Relaxed structures from a DFT study of P substituting for Al at the Σ5 (310)[001] symmetric tilt grain boundary in CsCl-type RhAl

They can include metastable forms and reference structures, such as a clean host or a free molecule. Learned potentials proposed many of the starting structures, and made any amorphous part.

A periodic cell (Al77PRh78), relaxed in r2SCAN with the first 24 atoms held:
156
Lattice="8.9356 0 0 0 9.419 0 0 0 25.4271" pbc="T T T"
Rh 0 4.357 0
Rh 2.979 4.357 0
Rh 5.957 4.357 0
Al 1.489 8.92 0
Al 4.468 8.92 0
Al 7.446 8.92 0
Rh 0 1.324 1.293
Rh 2.979 1.324 1.293
Rh 5.957 1.324 1.293
Al 1.489 6.071 1.302
Al 4.468 6.071 1.302
Al 7.446 6.071 1.302
Al 1.489 3.238 1.938
Al 4.468 3.238 1.938
Al 7.446 3.238 1.938
Al 1.489 3.238 23.49
Al 4.468 3.238 23.49
Al 7.446 3.238 23.49
Rh 0 1.324 24.134
Rh 2.979 1.324 24.134
Rh 5.957 1.324 24.134
Al 1.489 6.071 24.125
Al 4.468 6.071 24.125
Al 7.446 6.071 24.125
Rh 0 7.963 2.081
Rh 2.979 7.963 2.081
Rh 5.957 7.963 2.079
Al 1.489 0.448 3.059
Al 4.467 0.448 3.059
Al 7.447 0.448 3.059
Rh -0.001 5.106 3.061
Rh 2.978 5.106 3.061
Rh 5.957 5.106 3.062
Rh 2.979 2.355 4.024
Rh 5.957 2.354 4.024
Rh 8.935 2.355 4.024
Al 1.489 7.06 3.973
Al 4.468 7.06 3.974
Al 7.445 7.06 3.974
Al 1.489 4.209 4.951
Al 4.469 4.21 4.952
Al 7.444 4.209 4.952
Rh -0.001 8.938 4.962
Rh 2.978 8.938 4.962
Rh 5.957 8.938 4.96
Al 1.488 1.42 5.874
Al 4.468 1.422 5.878
Al 7.444 1.422 5.878
Rh -0.001 6.115 5.869
Rh 2.978 6.115 5.869
Rh 5.957 6.115 5.87
Al 1.489 7.998 6.845
Al 4.47 8.001 6.845
Al 7.443 8.001 6.845
Rh 2.981 3.311 6.86
Rh 5.956 3.311 6.861
Rh 8.932 3.311 6.86
Rh 2.978 0.483 7.767
Rh 5.956 0.49 7.766
Rh 8.935 0.483 7.767
Al 1.488 5.21 7.779
Al 4.456 5.213 7.782
Al 7.456 5.213 7.782
Al 1.488 2.354 8.704
Rh 2.978 7.061 8.706
Rh 5.956 7.073 8.702
Rh 8.934 7.061 8.706
Al 4.461 2.368 8.753
Al 7.452 2.368 8.753
Rh 0.056 4.285 9.739
Rh 2.92 4.286 9.738
Rh 5.956 4.329 9.653
Al 1.488 8.989 9.659
Al 4.466 8.994 9.661
Al 7.446 8.994 9.661
Rh 5.956 1.473 10.637
Rh 0.038 1.523 10.661
Rh 2.938 1.522 10.66
Al 1.488 6.223 10.789
Al 4.467 6.198 10.78
Al 7.446 6.198 10.781
P 1.488 3.337 11.433
Al 4.505 3.379 11.432
Al 7.405 3.378 11.432
Rh 2.983 8.13 11.416
Rh 5.956 8.115 11.426
Rh 8.929 8.131 11.417
Al 4.465 0.515 12.723
Al 7.449 0.515 12.723
Rh 5.957 5.08 12.73
Rh 2.991 5.182 12.741
Rh 8.924 5.182 12.741
Al 1.49 0.446 12.764
Al 1.491 3.308 13.852
Al 4.465 3.355 14.02
Al 7.453 3.355 14.02
Rh 2.988 8.074 14.006
Rh 5.959 8.089 14.005
Rh 8.931 8.074 14.006
Al 1.491 6.166 14.68
Al 4.471 6.172 14.675
Al 7.447 6.172 14.675
Rh 2.978 1.45 14.769
Rh 0.005 1.45 14.769
Rh 5.959 1.45 14.798
Rh 0.022 4.285 15.751
Rh 2.96 4.286 15.751
Rh 5.958 4.304 15.771
Al 1.491 8.961 15.762
Al 4.469 8.966 15.767
Al 7.449 8.966 15.767
Al 1.491 2.353 16.662
Al 4.464 2.352 16.679
Al 7.453 2.352 16.68
Rh 0.002 7.056 16.735
Rh 2.98 7.056 16.735
Rh 5.959 7.058 16.736
Rh 0.003 0.476 17.659
Rh 2.978 0.477 17.659
Rh 5.958 0.475 17.667
Al 1.49 5.201 17.656
Al 4.46 5.199 17.651
Al 7.456 5.199 17.65
Rh 0.003 3.296 18.569
Rh 2.978 3.296 18.569
Rh 5.958 3.299 18.568
Al 1.49 7.993 18.587
Al 4.469 7.994 18.587
Al 7.447 7.994 18.587
Al 1.49 1.414 19.548
Al 4.468 1.414 19.549
Al 7.447 1.414 19.549
Rh 0 6.108 19.564
Rh 2.979 6.107 19.565
Rh 5.957 6.107 19.563
Al 1.49 4.201 20.476
Al 4.468 4.2 20.474
Al 7.447 4.2 20.474
Rh 0.001 8.932 20.468
Rh 2.979 8.932 20.468
Rh 5.958 8.931 20.471
Rh 0 2.349 21.403
Rh 2.978 2.349 21.403
Rh 5.957 2.35 21.403
Al 1.49 7.055 21.455
Al 4.468 7.055 21.455
Al 7.446 7.055 21.455
Al 1.49 0.447 22.369
Al 4.468 0.447 22.369
Al 7.447 0.447 22.369
Rh 0 5.103 22.368
Rh 2.979 5.103 22.368
Rh 5.957 5.103 22.367
Rh 0 7.962 23.346
Rh 2.978 7.962 23.347
Rh 5.957 7.961 23.348

A periodic cell (Al77PRh78), relaxed in r2SCAN with the first 24 atoms held:
156
Lattice="8.9356 0 0 0 9.419 0 0 0 25.4271" pbc="T T T"
Rh 0 4.357 0
Rh 2.979 4.357 0
Rh 5.957 4.357 0
Al 1.489 8.92 0
Al 4.468 8.92 0
Al 7.446 8.92 0
Rh 0 1.324 1.293
Rh 2.979 1.324 1.293
Rh 5.957 1.324 1.293
Al 1.489 6.071 1.302
Al 4.468 6.071 1.302
Al 7.446 6.071 1.302
Al 1.489 3.238 1.938
Al 4.468 3.238 1.938
Al 7.446 3.238 1.938
Al 1.489 3.238 23.49
Al 4.468 3.238 23.49
Al 7.446 3.238 23.49
Rh 0 1.324 24.134
Rh 2.979 1.324 24.134
Rh 5.957 1.324 24.134
Al 1.489 6.071 24.125
Al 4.468 6.071 24.125
Al 7.446 6.071 24.125
Rh 0 7.968 2.07
Rh 2.979 7.968 2.07
Rh 5.958 7.967 2.071
Rh -0.001 5.114 3.047
Rh 2.979 5.115 3.047
Al 1.489 0.457 3.053
Al 4.468 0.457 3.054
Al 7.446 0.457 3.054
Rh 5.957 5.116 3.051
Rh 2.978 2.372 4.007
Rh 5.957 2.373 4.01
Rh 8.935 2.372 4.007
Al 1.489 7.077 3.96
Al 4.466 7.077 3.962
Al 7.447 7.077 3.962
Al 1.489 4.23 4.94
Al 4.467 4.229 4.941
Al 7.446 4.229 4.941
Rh 0 8.959 4.943
Rh 2.977 8.959 4.943
Rh 5.957 8.958 4.944
Rh 0.003 6.137 5.837
Rh 2.974 6.137 5.837
Rh 5.957 6.14 5.843
Al 1.489 1.452 5.856
Al 4.465 1.452 5.857
Al 7.447 1.452 5.856
Rh 0.003 3.342 6.829
Rh 2.974 3.342 6.829
Rh 5.956 3.339 6.84
Al 1.488 8.026 6.829
Al 4.458 8.025 6.828
Al 7.455 8.025 6.828
Rh 2.978 0.536 7.727
Rh 5.956 0.527 7.726
Rh 8.934 0.536 7.727
Al 4.462 5.247 7.747
Al 7.45 5.247 7.747
Al 1.488 5.268 7.79
Al 1.489 2.409 8.73
Al 4.457 2.412 8.732
Al 7.455 2.412 8.732
Rh 2.997 7.118 8.658
Rh 5.956 7.095 8.666
Rh 8.915 7.118 8.658
Rh 2.998 4.34 9.621
Rh 5.956 4.345 9.642
Rh 8.914 4.34 9.621
Al 1.488 9.005 9.579
Al 4.491 9.025 9.591
Al 7.422 9.025 9.592
Rh 0.002 1.487 10.618
Rh 2.974 1.487 10.619
Rh 5.956 1.491 10.621
Al 4.45 6.192 10.717
Al 7.462 6.192 10.718
Al 1.488 3.435 11.353
Al 4.453 3.375 11.389
Al 7.458 3.375 11.389
Rh 0.008 8.133 11.354
Rh 2.97 8.134 11.353
Rh 5.955 8.116 11.379
P 1.49 6.855 12.484
Al 4.441 0.432 12.693
Al 7.472 0.432 12.692
Al 1.488 0.583 12.684
Rh 5.957 5.021 12.742
Rh 2.983 5.052 12.772
Rh 8.931 5.053 12.772
Al 1.49 3.286 14.013
Al 4.482 3.275 14.015
Al 7.435 3.276 14.015
Rh 0.032 7.967 14.024
Rh 2.949 7.967 14.024
Rh 5.96 8.033 14.01
Al 4.503 6.112 14.716
Al 7.414 6.112 14.716
Rh 0 1.38 14.785
Rh 2.982 1.381 14.785
Rh 5.959 1.393 14.795
Al 1.49 6.073 14.906
Rh 2.988 4.237 15.798
Rh 5.958 4.243 15.796
Rh 8.929 4.237 15.799
Al 1.491 8.932 15.796
Al 4.485 8.922 15.79
Al 7.432 8.923 15.791
Al 1.49 2.298 16.693
Al 4.473 2.294 16.696
Al 7.443 2.294 16.696
Rh 2.99 7.023 16.767
Rh 5.958 7.016 16.762
Rh 8.926 7.023 16.767
Rh -0.001 0.436 17.682
Rh 2.981 0.436 17.682
Rh 5.957 0.434 17.689
Al 1.49 5.155 17.696
Al 4.472 5.16 17.686
Al 7.444 5.16 17.686
Rh 0 3.258 18.587
Rh 2.98 3.258 18.587
Rh 5.958 3.26 18.589
Al 1.49 7.964 18.615
Al 4.474 7.965 18.621
Al 7.441 7.965 18.621
Al 1.49 1.386 19.567
Al 4.468 1.386 19.569
Al 7.446 1.386 19.569
Rh -0.001 6.08 19.58
Rh 2.979 6.081 19.58
Rh 5.957 6.078 19.584
Al 1.489 4.175 20.491
Al 4.467 4.175 20.491
Al 7.447 4.175 20.491
Rh 0.001 8.911 20.485
Rh 2.978 8.911 20.485
Rh 5.957 8.91 20.49
Rh 0 2.331 21.413
Rh 2.978 2.331 21.413
Rh 5.957 2.332 21.414
Al 1.489 7.039 21.467
Al 4.467 7.039 21.469
Al 7.447 7.039 21.469
Al 1.489 0.435 22.381
Al 4.467 0.435 22.382
Al 7.447 0.435 22.382
Rh 0 5.092 22.375
Rh 2.978 5.092 22.375
Rh 5.957 5.091 22.377
Rh 2.977 7.954 23.354
Rh 5.956 7.955 23.355
Rh 8.935 7.954 23.354

A periodic cell (Al77PRh78), relaxed in r2SCAN with the first 24 atoms held:
156
Lattice="8.9356 0 0 0 9.419 0 0 0 25.4271" pbc="T T T"
Rh 0 4.357 0
Rh 2.979 4.357 0
Rh 5.957 4.357 0
Al 1.489 8.92 0
Al 4.468 8.92 0
Al 7.446 8.92 0
Rh 0 1.324 1.293
Rh 2.979 1.324 1.293
Rh 5.957 1.324 1.293
Al 1.489 6.071 1.302
Al 4.468 6.071 1.302
Al 7.446 6.071 1.302
Al 1.489 3.238 1.938
Al 4.468 3.238 1.938
Al 7.446 3.238 1.938
Al 1.489 3.238 23.49
Al 4.468 3.238 23.49
Al 7.446 3.238 23.49
Rh 0 1.324 24.134
Rh 2.979 1.324 24.134
Rh 5.957 1.324 24.134
Al 1.489 6.071 24.125
Al 4.468 6.071 24.125
Al 7.446 6.071 24.125
Rh 0 7.965 2.084
Rh 2.979 7.964 2.084
Rh 5.957 7.964 2.079
Al 1.489 0.452 3.058
Al 4.469 0.452 3.057
Al 7.445 0.453 3.057
Rh 2.978 5.109 3.063
Rh 5.957 5.108 3.061
Rh 8.935 5.109 3.063
Rh -0.001 2.357 4.026
Rh 2.978 2.357 4.026
Rh 5.956 2.356 4.027
Al 1.489 7.063 3.967
Al 4.47 7.065 3.971
Al 7.443 7.065 3.971
Al 1.489 4.21 4.949
Al 4.471 4.211 4.948
Al 7.442 4.211 4.948
Rh 2.981 8.95 4.968
Rh 5.956 8.944 4.962
Rh 8.932 8.949 4.968
Al 1.488 1.427 5.88
Al 4.46 1.427 5.882
Al 7.453 1.427 5.882
Rh 2.982 6.118 5.867
Rh 5.957 6.122 5.869
Rh 8.932 6.118 5.867
Al 1.488 7.985 6.785
Al 4.467 8.008 6.844
Al 7.446 8.008 6.844
Rh 2.981 3.309 6.857
Rh 5.956 3.317 6.86
Rh 8.931 3.309 6.857
Rh 0.047 0.461 7.821
Rh 2.93 0.461 7.821
Rh 5.956 0.502 7.752
Al 1.488 5.231 7.768
Al 4.463 5.231 7.777
Al 7.45 5.231 7.777
Al 1.488 2.448 8.727
Al 4.471 2.386 8.747
Al 7.441 2.386 8.747
Rh 0.031 7.116 8.697
Rh 2.944 7.117 8.697
Rh 5.956 7.077 8.698
P 1.49 8.989 9.648
Al 4.529 8.998 9.647
Al 7.383 8.998 9.647
Rh 5.956 4.339 9.673
Rh -0.001 4.354 9.667
Rh 2.977 4.354 9.667
Rh 0.03 1.47 10.579
Rh 2.945 1.468 10.579
Rh 5.955 1.482 10.651
Al 4.447 6.202 10.825
Al 7.466 6.202 10.824
Al 1.488 6.132 10.881
Rh 0.065 8.182 11.308
Rh 2.913 8.181 11.309
Al 1.488 3.341 11.423
Al 4.453 3.354 11.416
Al 7.457 3.354 11.416
Rh 5.956 8.104 11.423
Al 4.453 0.478 12.715
Al 7.463 0.478 12.715
Rh 5.957 5.053 12.733
Al 1.49 0.513 12.784
Rh 2.982 5.027 12.754
Rh 8.933 5.026 12.754
Al 1.491 3.32 14.029
Al 4.475 3.321 14.024
Al 7.444 3.321 14.024
Rh 2.987 8.057 13.969
Rh 5.96 8.072 14.011
Rh 8.933 8.056 13.968
Al 1.491 6.159 14.66
Al 4.471 6.16 14.664
Al 7.446 6.159 14.664
Rh 0 1.432 14.795
Rh 2.984 1.433 14.795
Rh 5.96 1.432 14.791
Al 1.491 8.939 15.743
Rh 0 4.29 15.78
Rh 2.982 4.29 15.78
Rh 5.959 4.291 15.779
Al 4.462 8.945 15.76
Al 7.457 8.945 15.76
Al 1.491 2.34 16.689
Al 4.472 2.339 16.689
Al 7.445 2.339 16.689
Rh 0.003 7.048 16.726
Rh 2.98 7.048 16.726
Rh 5.959 7.048 16.738
Rh 0.003 0.464 17.662
Rh 2.978 0.464 17.662
Rh 5.958 0.463 17.664
Al 1.491 5.197 17.664
Al 4.47 5.198 17.666
Al 7.447 5.198 17.666
Rh 0.001 3.29 18.575
Rh 2.98 3.29 18.575
Rh 5.958 3.291 18.575
Al 1.49 7.987 18.584
Al 4.468 7.987 18.587
Al 7.448 7.987 18.587
Al 1.49 1.407 19.551
Al 4.468 1.405 19.55
Al 7.447 1.405 19.55
Rh 0.001 6.104 19.565
Rh 2.979 6.104 19.565
Rh 5.958 6.103 19.57
Al 1.49 4.196 20.479
Al 4.468 4.196 20.479
Al 7.447 4.196 20.479
Rh 0.001 8.927 20.47
Rh 2.979 8.927 20.47
Rh 5.958 8.926 20.471
Rh 0 2.346 21.404
Rh 2.979 2.346 21.404
Rh 5.957 2.345 21.404
Al 1.49 7.053 21.457
Al 4.468 7.053 21.458
Al 7.447 7.053 21.458
Al 1.489 0.445 22.37
Al 4.468 0.445 22.37
Al 7.447 0.445 22.37
Rh 0 5.101 22.368
Rh 2.978 5.101 22.368
Rh 5.957 5.101 22.37
Rh 0 7.961 23.349
Rh 2.978 7.961 23.349
Rh 5.957 7.961 23.35

A periodic cell (Al77PRh78), relaxed in r2SCAN with the first 24 atoms held:
156
Lattice="8.9356 0 0 0 9.419 0 0 0 25.4271" pbc="T T T"
Rh 0 4.357 0
Rh 2.979 4.357 0
Rh 5.957 4.357 0
Al 1.489 8.92 0
Al 4.468 8.92 0
Al 7.446 8.92 0
Rh 0 1.324 1.293
Rh 2.979 1.324 1.293
Rh 5.957 1.324 1.293
Al 1.489 6.071 1.302
Al 4.468 6.071 1.302
Al 7.446 6.071 1.302
Al 1.489 3.238 1.938
Al 4.468 3.238 1.938
Al 7.446 3.238 1.938
Al 1.489 3.238 23.49
Al 4.468 3.238 23.49
Al 7.446 3.238 23.49
Rh 0 1.324 24.134
Rh 2.979 1.324 24.134
Rh 5.957 1.324 24.134
Al 1.489 6.071 24.125
Al 4.468 6.071 24.125
Al 7.446 6.071 24.125
Rh 0 7.962 2.076
Rh 2.978 7.962 2.076
Rh 5.957 7.962 2.076
Al 1.489 0.447 3.055
Al 4.467 0.447 3.055
Al 7.446 0.447 3.055
Rh -0.001 5.105 3.059
Rh 2.978 5.105 3.06
Rh 5.957 5.104 3.057
Rh -0.001 2.354 4.02
Rh 2.978 2.354 4.02
Rh 5.956 2.353 4.02
Al 1.489 7.059 3.968
Al 4.467 7.059 3.967
Al 7.446 7.059 3.967
Al 1.488 4.205 4.95
Al 4.468 4.204 4.95
Al 7.445 4.203 4.949
Rh 2.978 8.935 4.951
Rh 5.956 8.935 4.953
Rh 8.934 8.935 4.953
Al 1.488 1.42 5.868
Al 4.469 1.42 5.868
Al 7.443 1.42 5.869
Rh 2.978 6.114 5.862
Rh 5.956 6.112 5.856
Rh 8.934 6.112 5.859
Al 1.487 7.994 6.831
Al 4.469 7.998 6.836
Al 7.441 7.996 6.836
Rh 2.978 3.304 6.854
Rh 5.957 3.301 6.857
Rh 8.934 3.301 6.855
Rh 2.979 0.481 7.743
Rh 5.957 0.483 7.756
Rh 8.929 0.485 7.753
Al 1.488 5.211 7.761
Al 4.471 5.211 7.761
Al 7.44 5.206 7.762
Al 1.488 2.36 8.743
Al 4.466 2.357 8.746
Rh 2.98 7.066 8.699
Rh 5.952 7.062 8.691
Rh 8.925 7.055 8.69
Al 7.459 2.35 8.761
Rh 2.983 4.323 9.65
Al 1.482 8.972 9.579
Al 4.466 8.977 9.647
Al 7.438 8.979 9.644
Rh 5.957 4.311 9.659
Rh 8.934 4.304 9.653
Rh 2.992 1.478 10.611
Rh 5.969 1.45 10.638
Rh 0.053 1.444 10.7
Al 1.487 6.167 10.769
Al 4.444 6.187 10.799
Al 7.437 6.16 10.793
Al 4.47 3.339 11.412
Al 7.445 3.334 11.412
Al 1.505 3.372 11.399
Rh 0.008 8.1 11.373
Rh 5.945 8.089 11.407
Rh 2.917 8.159 11.397
P 1.332 0.175 12.719
Al 4.494 0.495 12.716
Al 7.389 0.466 12.714
Rh 0.001 5.01 12.719
Rh 2.97 5.035 12.719
Rh 5.949 5.054 12.718
Al 4.476 3.334 14.019
Al 7.451 3.329 14.019
Al 1.512 3.368 14.032
Rh 2.924 8.15 14.029
Rh 5.951 8.082 14.018
Rh 0.012 8.088 14.054
Al 4.449 6.184 14.636
Al 7.439 6.155 14.643
Rh 0.065 1.434 14.723
Al 1.491 6.163 14.666
Rh 5.977 1.445 14.791
Rh 3 1.47 14.818
Rh 0.003 4.297 15.777
Rh 2.988 4.316 15.781
Rh 5.962 4.304 15.772
Al 1.488 8.964 15.847
Al 4.472 8.97 15.78
Al 7.443 8.972 15.783
Al 7.463 2.345 16.668
Al 1.493 2.355 16.686
Al 4.47 2.352 16.683
Rh 2.985 7.061 16.732
Rh 5.957 7.058 16.738
Rh 8.93 7.051 16.74
Rh 2.982 0.477 17.685
Rh 5.96 0.479 17.672
Rh 8.933 0.481 17.674
Al 1.492 5.206 17.668
Al 4.475 5.207 17.668
Al 7.444 5.202 17.668
Rh 0.002 3.297 18.573
Rh 2.982 3.3 18.575
Rh 5.961 3.297 18.572
Al 1.49 7.99 18.598
Al 4.472 7.994 18.593
Al 7.445 7.992 18.593
Al 1.491 1.417 19.56
Al 4.471 1.417 19.56
Al 7.445 1.417 19.559
Rh 0 6.109 19.569
Rh 2.981 6.11 19.567
Rh 5.958 6.109 19.572
Al 1.491 4.202 20.479
Al 4.47 4.201 20.479
Al 7.447 4.201 20.48
Rh 0 8.932 20.475
Rh 2.98 8.932 20.477
Rh 5.958 8.932 20.475
Rh 0.001 2.351 21.407
Rh 2.979 2.351 21.408
Rh 5.958 2.351 21.407
Al 1.49 7.056 21.46
Al 4.468 7.056 21.461
Al 7.447 7.057 21.461
Al 1.49 0.446 22.372
Al 4.468 0.446 22.373
Al 7.447 0.447 22.372
Rh 0 5.104 22.369
Rh 2.979 5.104 22.369
Rh 5.957 5.103 22.371
Rh -0.001 7.962 23.351
Rh 2.978 7.961 23.351
Rh 5.957 7.961 23.351

A slab (Al77PRh78), relaxed in r2SCAN with the first 24 atoms held:
156
Lattice="8.9356 0 0 0 9.419 0 0 0 38.47" pbc="T T F"
Al 1.491 3.22 15.878
Al 4.47 3.22 15.878
Al 7.448 3.22 15.878
Rh 0.002 1.298 16.538
Rh 2.98 1.298 16.538
Rh 5.959 1.298 16.538
Al 1.491 6.065 16.52
Al 4.47 6.065 16.52
Al 7.448 6.065 16.52
Rh 0.002 4.334 17.822
Rh 2.98 4.334 17.822
Rh 5.959 4.334 17.822
Al 1.491 8.882 17.813
Al 4.47 8.882 17.813
Al 7.448 8.882 17.813
Rh 0.002 1.294 19.109
Rh 2.98 1.294 19.109
Rh 5.959 1.294 19.109
Al 1.491 6.041 19.126
Al 4.47 6.041 19.126
Al 7.448 6.041 19.126
Al 1.491 3.213 19.758
Al 4.47 3.213 19.758
Al 7.448 3.213 19.758
Al 4.518 3.186 6.529
Al 7.4 3.185 6.528
P 1.491 3.143 6.637
Rh 0.045 1.423 7.341
Rh 2.938 1.424 7.34
Rh 5.959 1.356 7.346
Al 1.492 8.87 8.1
Al 4.455 8.871 8.095
Al 7.462 8.871 8.095
Rh 0.046 4.229 8.168
Rh 2.937 4.23 8.169
Rh 5.96 4.252 8.206
Al 4.466 2.375 9.126
Al 7.452 2.375 9.126
Rh 0.004 7.1 9.137
Rh 2.978 7.1 9.137
Rh 5.958 7.117 9.125
Al 1.491 2.367 9.173
Al 1.491 5.235 10.004
Al 4.468 5.237 9.989
Al 7.45 5.237 9.989
Rh 2.982 0.477 10.072
Rh 5.958 0.486 10.081
Rh 8.935 0.477 10.073
Al 1.491 7.978 10.947
Al 4.475 7.976 10.944
Al 7.442 7.976 10.944
Rh -0.001 3.317 11.006
Rh 2.983 3.318 11.006
Rh 5.959 3.31 11.003
Al 1.491 1.408 11.941
Al 4.468 1.409 11.936
Al 7.449 1.409 11.936
Rh 0.002 6.093 11.984
Rh 2.98 6.094 11.985
Rh 5.959 6.091 11.979
Al 1.491 4.203 12.88
Al 4.473 4.203 12.879
Al 7.444 4.203 12.879
Rh 0.001 8.922 12.854
Rh 2.98 8.922 12.854
Rh 5.958 8.923 12.857
Rh 0.001 2.341 13.815
Rh 2.98 2.341 13.815
Rh 5.958 2.34 13.815
Al 1.491 7.049 13.838
Al 4.472 7.048 13.836
Al 7.446 7.048 13.836
Al 1.491 0.435 14.751
Al 4.469 0.435 14.751
Al 7.449 0.435 14.751
Rh 0.001 5.089 14.785
Rh 2.981 5.09 14.785
Rh 5.959 5.089 14.787
Rh 0.002 7.951 15.734
Rh 2.981 7.951 15.734
Rh 5.959 7.952 15.735
Rh 0.001 7.934 19.904
Rh 2.979 7.934 19.904
Rh 5.958 7.934 19.904
Al 1.491 0.421 20.874
Al 4.469 0.421 20.874
Al 7.448 0.421 20.874
Rh 0.001 5.08 20.887
Rh 2.98 5.08 20.886
Rh 5.958 5.079 20.887
Rh 0.001 2.323 21.837
Rh 2.98 2.323 21.838
Rh 5.958 2.322 21.837
Al 1.491 7.028 21.795
Al 4.469 7.028 21.795
Al 7.448 7.028 21.795
Al 1.491 4.175 22.772
Al 4.47 4.175 22.772
Al 7.448 4.175 22.772
Rh 0.002 8.91 22.781
Rh 2.98 8.91 22.781
Rh 5.959 8.91 22.781
Al 1.491 1.391 23.691
Al 4.47 1.391 23.691
Al 7.448 1.391 23.691
Rh 0.002 6.086 23.698
Rh 2.981 6.085 23.698
Rh 5.959 6.085 23.698
Al 1.491 7.978 24.649
Al 4.47 7.978 24.649
Al 7.448 7.978 24.649
Rh 0.002 3.262 24.662
Rh 2.981 3.262 24.662
Rh 5.959 3.262 24.662
Rh 0.002 0.46 25.596
Rh 2.98 0.46 25.596
Rh 5.959 0.46 25.596
Al 1.491 5.153 25.598
Al 4.47 5.153 25.598
Al 7.448 5.153 25.598
Rh 0.002 7.05 26.519
Rh 2.98 7.05 26.519
Rh 5.959 7.05 26.519
Al 1.491 2.331 26.577
Al 4.47 2.331 26.577
Al 7.448 2.331 26.576
Rh 0.002 4.205 27.452
Rh 2.981 4.205 27.452
Rh 5.959 4.205 27.452
Al 1.491 8.97 27.481
Al 4.47 8.97 27.481
Al 7.448 8.97 27.481
Al 1.491 6.105 28.411
Al 4.47 6.105 28.411
Al 7.448 6.105 28.411
Rh 0.003 1.449 28.513
Rh 2.981 1.449 28.513
Rh 5.96 1.449 28.512
Rh 0.002 8.02 29.275
Rh 2.981 8.02 29.275
Rh 5.959 8.02 29.274
Al 1.491 3.33 29.484
Al 4.47 3.33 29.484
Al 7.448 3.33 29.484
Rh 0.001 5.224 30.193
Rh 2.98 5.224 30.193
Rh 5.958 5.224 30.193
Al 1.491 0.413 30.344
Al 4.47 0.413 30.344
Al 7.449 0.413 30.344
Al 1.491 6.963 31.217
Al 4.469 6.963 31.218
Al 7.448 6.963 31.217
Rh 0.002 8.768 31.983
Rh 2.981 8.769 31.983
Rh 5.959 8.769 31.983
